Relaxed structures: Au(111) on ZnTiO3(10−14) (ilmenite structure)

The metal film is strained to fit the substrate, and the learned potential PET-MAD placed it. DFT then relaxed the substrate's upper half and the film's two nearest planes, with the rest of the film rigid.

The substrate's slab alone (48 O, 16 Ti and 16 Zn atoms), relaxed in r2SCAN+rVV10:
80
Lattice="-2.8452 4.1839 0 -12.3048 -8.3677 0 0 0 30.7973" pbc="T T F"
O -12.955 -4.591 5.5
O -6.802 -0.407 5.5
O -10.509 -6.246 6.19
O -4.356 -2.062 6.19
O -9.512 -1.215 6.198
O -3.359 2.969 6.198
Ti -14.453 -4.013 6.454
Ti -8.301 0.171 6.454
Zn -11.468 -1.832 6.655
Zn -5.315 2.352 6.655
Ti -11.852 -5.19 6.8
Ti -5.7 -1.007 6.8
O -12.923 -6.884 7.012
Zn -8.736 -2.823 7.048
O -6.77 -2.7 7.012
Zn -2.583 1.361 7.048
O -10.775 -3.585 7.207
O -4.623 0.599 7.207
O -13.549 -4.4 7.992
O -7.396 -0.216 7.992
O -8.632 -4.707 8.17
O -2.479 -0.523 8.17
O -11.32 -5.554 8.869
O -5.168 -1.37 8.869
O -9.208 -2.211 8.982
O -3.055 1.973 8.982
Ti -10.333 -4.007 9.166
Ti -4.18 0.177 9.166
Zn -13.379 -6.072 9.307
Zn -7.227 -1.888 9.307
Zn -13.509 -3.128 9.562
Zn -7.356 1.056 9.562
Ti -10.485 -1.034 9.673
Ti -4.332 3.15 9.673
O -11.561 -2.799 9.889
O -5.409 1.385 9.889
O -6.612 -3.672 9.955
O -0.46 0.512 9.955
O -9.285 -4.438 10.688
O -3.132 -0.254 10.688
O -13.393 -4.826 10.913
O -7.241 -0.642 10.913
O -9.921 -1.447 11.619
O -3.769 2.737 11.619
O -11.132 -6.493 11.696
O -4.98 -2.309 11.696
Ti -12.204 -8.265 11.909
Ti -6.052 -4.082 11.909
Zn -9.183 -6.172 12.02
Zn -3.03 -1.988 12.02
Zn -9.31 -3.233 12.266
Zn -3.158 0.951 12.266
Ti -12.353 -5.287 12.426
Ti -6.2 -1.104 12.426
O -7.332 -2.9 12.594
O -1.18 1.284 12.594
O -11.364 -3.738 12.718
O -5.212 0.445 12.718
O -14.065 -4.59 13.418
O -7.912 -0.406 13.418
O -9.14 -4.896 13.589
O -2.987 -0.712 13.589
O -11.916 -5.71 14.378
O -5.763 -1.526 14.378
Zn -7.805 -2.289 14.531
Zn -1.652 1.895 14.531
O -9.769 -2.41 14.578
O -3.616 1.774 14.578
Ti -10.838 -4.102 14.785
Ti -4.685 0.082 14.785
Zn -11.226 -7.464 14.933
Zn -5.073 -3.28 14.933
Ti -8.237 -5.281 15.129
Ti -2.085 -1.097 15.129
O -7.028 -3.894 15.386
O -12.184 -3.05 15.395
O -0.875 0.29 15.386
O -6.032 1.133 15.395
O -9.736 -4.705 16.084
O -3.583 -0.521 16.084

The strained film alone (40 Au atoms), relaxed in r2SCAN+rVV10:
40
Lattice="-2.8452 4.1839 0 -12.3048 -8.3677 0 0 0 30.7973" pbc="T T F"
Au -12.998 -6.853 18.416
Au -10.537 -5.179 18.416
Au -13.19 -3.924 18.416
Au -8.076 -3.506 18.416
Au -10.729 -2.251 18.416
Au -5.615 -1.832 18.416
Au -8.268 -0.577 18.416
Au -3.154 -0.159 18.416
Au -5.807 1.096 18.416
Au -3.346 2.77 18.416
Au -11.301 -6.699 20.738
Au -13.954 -5.444 20.738
Au -8.84 -5.025 20.738
Au -11.493 -3.77 20.738
Au -6.38 -3.352 20.738
Au -9.033 -2.097 20.738
Au -3.918 -1.678 20.738
Au -6.572 -0.423 20.738
Au -1.458 -0.005 20.738
Au -4.111 1.25 20.738
Au -12.253 -5.29 23.029
Au -14.906 -4.035 23.029
Au -9.792 -3.617 23.029
Au -12.445 -2.362 23.029
Au -7.331 -1.943 23.029
Au -9.984 -0.688 23.029
Au -4.87 -0.27 23.029
Au -7.523 0.985 23.029
Au -2.409 1.404 23.029
Au -5.062 2.659 23.029
Au -13.009 -6.824 25.397
Au -10.548 -5.151 25.397
Au -13.202 -3.896 25.397
Au -8.088 -3.477 25.397
Au -10.741 -2.222 25.397
Au -5.627 -1.804 25.397
Au -8.28 -0.549 25.397
Au -3.166 -0.13 25.397
Au -5.819 1.125 25.397
Au -3.358 2.798 25.397
